Relaxed surfaces of TbYSb2 (P-3m1)

Miller indices refer to the conventional cell with roughly a = 4.3 Å, c = 7.5 Å. A slab's termination, or an adsorbate's site, needn't be the most stable one. Unless it was free, the lattice is the bulk crystal's, which may come from another functional.

A (10-10) slab (8 Sb, 4 Tb and 4 Y atoms), relaxed in r2SCAN+rVV10:
16
Lattice="4.3392 0 0 0 7.4753 0 0 0 29.1587" pbc="T T F"
Sb 0 5.594 7.821
Y 2.17 3.844 9.032
Tb 2.17 7.347 9.028
Sb 0 1.863 10.09
Sb 2.17 5.605 11.547
Tb 0 0.011 12.708
Y 0 3.727 12.704
Sb 2.17 1.872 13.946
Sb 0 5.603 15.213
Y 2.17 3.748 16.455
Tb 2.17 7.465 16.451
Sb 0 1.871 17.612
Sb 2.17 5.612 19.068
Tb 0 0.129 20.131
Y 0 3.631 20.127
Sb 2.17 1.882 21.338

A (10-11) slab (20 Sb, 10 Tb and 10 Y atoms), relaxed in r2SCAN+rVV10:
40
Lattice="8.6434 0 0 -2.1784 8.4005 0 0 0 32.1674" pbc="T T F"
Tb 6.306 8.35 8.13
Sb 4.73 3.481 9.121
Sb 3.658 7.669 9.084
Sb 0.518 2.397 9.538
Y 2.126 4.986 9.475
Sb -0.516 6.577 9.545
Y 3.235 0.887 9.551
Tb 6.42 1.742 11.015
Tb 5.359 5.798 11.004
Sb 3.759 0.967 12.514
Sb 2.639 5.176 12.484
Y 1.034 2.494 12.716
Y -0.057 6.727 12.706
Sb 7.004 4.06 12.995
Sb 5.875 8.251 12.99
Tb 4.282 3.364 14.434
Tb 3.207 7.542 14.409
Sb 1.576 2.646 15.786
Sb 0.477 6.854 15.793
Y 7.524 4.195 16.101
Y 6.426 8.388 16.066
Sb 5.908 1.536 16.381
Sb 4.829 5.729 16.374
Tb 3.202 0.818 17.734
Tb 2.099 5.04 17.758
Sb 0.48 0.123 19.172
Sb -0.569 4.332 19.178
Y 6.451 1.688 19.451
Y 5.363 5.856 19.461
Sb 3.725 3.215 19.653
Sb 2.667 7.407 19.683
Tb 1.064 2.44 21.152
Tb -0.053 6.784 21.164
Sb 6.966 1.785 22.63
Y 4.249 3.295 22.617
Sb 5.822 6.005 22.623
Y 3.18 7.597 22.692
Sb 2.754 0.701 23.046
Sb 1.648 4.914 23.083
Tb -1 4.233 24.037

A (10-12) slab (12 Sb, 6 Tb and 6 Y atoms), relaxed in r2SCAN+rVV10:
24
Lattice="4.3392 0 0 0 10.6003 0 0 0 29.5106" pbc="T T F"
Sb 2.17 0.372 7.694
Y 0 2.51 8.18
Tb 2.17 7.977 8.331
Sb 2.17 4.883 8.418
Sb 0 8.363 10.368
Tb 0 5.241 10.709
Y 2.17 0.037 10.767
Sb 0 2.198 11.243
Sb 2.17 5.698 12.954
Tb 2.17 2.62 13.455
Y 0 7.88 13.458
Sb 2.17 10.104 13.848
Sb 0 3.046 15.663
Y 2.17 5.271 16.053
Tb 0 10.531 16.056
Sb 0 7.452 16.557
Sb 2.17 0.352 18.267
Y 0 2.513 18.744
Tb 2.17 7.91 18.802
Sb 2.17 4.787 19.142
Sb 0 8.267 21.092
Tb 0 5.173 21.18
Y 2.17 0.04 21.331
Sb 0 2.178 21.816

A (01-11) slab (20 Sb, 10 Tb and 10 Y atoms), relaxed in r2SCAN+rVV10:
40
Lattice="8.6434 0 0 2.1784 8.4005 0 0 0 32.1674" pbc="T T F"
Y 5.568 7.509 8.167
Sb 7.139 2.642 9.124
Sb 8.218 6.831 9.089
Sb 2.712 1.566 9.546
Tb 1.094 4.148 9.479
Tb 8.635 0.05 9.554
Sb 3.742 5.732 9.555
Y 5.451 0.904 11.014
Y 6.513 4.96 11.004
Sb 8.113 0.131 12.514
Sb 9.232 4.338 12.484
Tb 2.2 1.657 12.72
Tb 3.29 5.886 12.706
Sb 4.876 3.22 12.997
Sb 6.005 7.411 12.986
Y 7.593 2.525 14.431
Y 8.672 6.704 14.411
Sb 1.652 1.809 15.789
Sb 2.751 6.016 15.795
Tb 4.353 3.357 16.104
Tb 5.449 7.55 16.064
Sb 5.972 0.697 16.379
Sb 7.051 4.89 16.372
Y 2.21 8.381 17.736
Y 1.131 4.202 17.757
Sb 3.798 3.495 19.181
Sb 4.926 7.686 19.17
Tb 5.424 0.848 19.447
Tb 6.513 5.02 19.461
Sb 8.154 2.374 19.653
Sb 9.214 6.568 19.684
Y 2.173 1.601 21.153
Y 3.289 5.946 21.163
Sb 4.912 0.939 22.622
Tb 7.633 2.455 22.614
Sb 6.061 5.174 22.613
Tb 8.708 6.758 22.688
Sb 2.663 8.264 23.044
Sb 1.585 4.075 23.079
Y 4.235 3.397 24

A (20-21) slab (28 Sb, 14 Tb and 14 Y atoms), relaxed in r2SCAN+rVV10:
56
Lattice="8.6784 0 0 2.1696 15.4157 0 0 0 28.1357" pbc="T T F"
Sb 2.176 5.658 7.93
Sb 6.503 5.652 7.946
Tb 2.167 15.333 8.148
Y 4.337 3.611 8.656
Y 8.682 3.672 8.727
Sb 2.185 1.482 9.256
Sb 6.496 1.489 9.258
Tb 4.337 7.053 9.537
Tb 8.68 7.079 9.529
Sb 2.169 12.895 9.723
Sb 6.508 12.898 9.757
Y 4.388 10.926 10.577
Y 8.629 10.929 10.584
Sb 6.508 8.741 11.055
Sb 2.17 8.782 11.056
Tb 4.406 14.476 11.321
Tb 8.61 14.48 11.318
Sb 4.337 4.753 11.541
Sb 8.679 4.793 11.564
Y 2.153 2.661 12.223
Y 6.524 2.67 12.242
Sb 4.34 0.595 13.017
Sb 8.676 0.564 13.015
Tb 2.179 6.321 13.113
Tb 6.5 6.306 13.149
Sb 4.334 12.069 13.393
Sb 8.684 12.076 13.398
Y 2.167 9.963 14.06
Y 6.512 9.954 14.076
Sb 4.344 7.848 14.742
Sb 8.673 7.841 14.738
Tb 2.178 13.611 14.986
Tb 6.5 13.597 15.022
Sb 2.169 3.907 15.118
Sb 6.511 3.938 15.121
Y 4.356 1.841 15.912
Y 8.663 1.832 15.894
Sb 8.678 15.124 16.571
Sb 4.341 15.164 16.595
Tb 4.272 5.441 16.815
Tb 8.746 5.437 16.817
Sb 6.508 11.136 17.08
Sb 2.171 11.177 17.081
Y 4.291 8.991 17.559
Y 8.728 8.988 17.552
Sb 2.17 7.019 18.378
Sb 6.509 7.023 18.412
Tb 8.677 12.838 18.606
Tb 4.342 12.864 18.598
Sb 4.324 3.02 18.879
Sb 8.691 3.013 18.877
Y 6.505 0.83 19.408
Y 2.172 0.891 19.48
Tb 6.512 4.585 19.988
Sb 2.175 14.266 20.19
Sb 6.502 14.259 20.206

A (11-24) slab (16 Sb, 8 Tb and 8 Y atoms), relaxed in r2SCAN+rVV10:
32
Lattice="7.5157 0 0 0 11.454 0 0 0 25.2948" pbc="T T F"
Sb 1.069 2.103 7.606
Sb 6.443 7.837 7.6
Tb 0.136 4.97 7.861
Y 7.371 10.693 7.864
Sb 4.922 0.321 9.126
Sb 2.589 6.053 9.124
Tb 3.545 3.068 9.165
Y 3.971 8.798 9.163
Tb 7.449 1.625 10.475
Sb 6.191 4.466 10.462
Y 0.06 7.356 10.474
Sb 1.325 10.187 10.461
Sb 2.478 2.766 11.979
Y 3.762 5.63 11.974
Sb 5.038 8.488 11.978
Tb 3.754 11.354 11.976
Sb 6.235 1.216 13.317
Y 7.511 4.075 13.321
Sb 1.28 6.939 13.316
Tb 0.004 9.805 13.319
Y 3.697 2.348 14.821
Sb 5.082 5.239 14.833
Tb 3.824 8.08 14.82
Sb 2.433 10.972 14.833
Y 7.303 0.907 16.131
Tb 0.213 6.636 16.13
Sb 1.169 3.652 16.171
Sb 6.351 9.384 16.169
Tb 3.621 4.735 17.434
Y 3.902 10.466 17.431
Sb 4.831 1.868 17.694
Sb 2.689 7.602 17.689

A (01-12) slab (12 Sb, 6 Tb and 6 Y atoms), relaxed in r2SCAN+rVV10:
24
Lattice="4.3392 0 0 0 10.6003 0 0 0 29.5164" pbc="T T F"
Sb 2.17 2.272 7.702
Tb 0 0.127 8.185
Y 2.17 5.266 8.339
Sb 2.17 8.35 8.418
Sb 0 4.875 10.375
Y 0 7.989 10.713
Tb 2.17 2.605 10.776
Sb 0 0.434 11.242
Sb 2.17 7.54 12.955
Y 2.17 0.016 13.453
Tb 0 5.354 13.463
Sb 2.17 3.127 13.858
Sb 0 10.195 15.658
Y 0 2.706 16.063
Tb 2.17 7.968 16.053
Sb 0 5.781 16.561
Sb 2.17 2.287 18.274
Tb 0 0.116 18.74
Y 2.17 5.333 18.804
Sb 2.17 8.447 19.141
Sb 0 4.972 21.098
Y 0 8.056 21.177
Tb 2.17 2.594 21.332
Sb 0 0.449 21.814
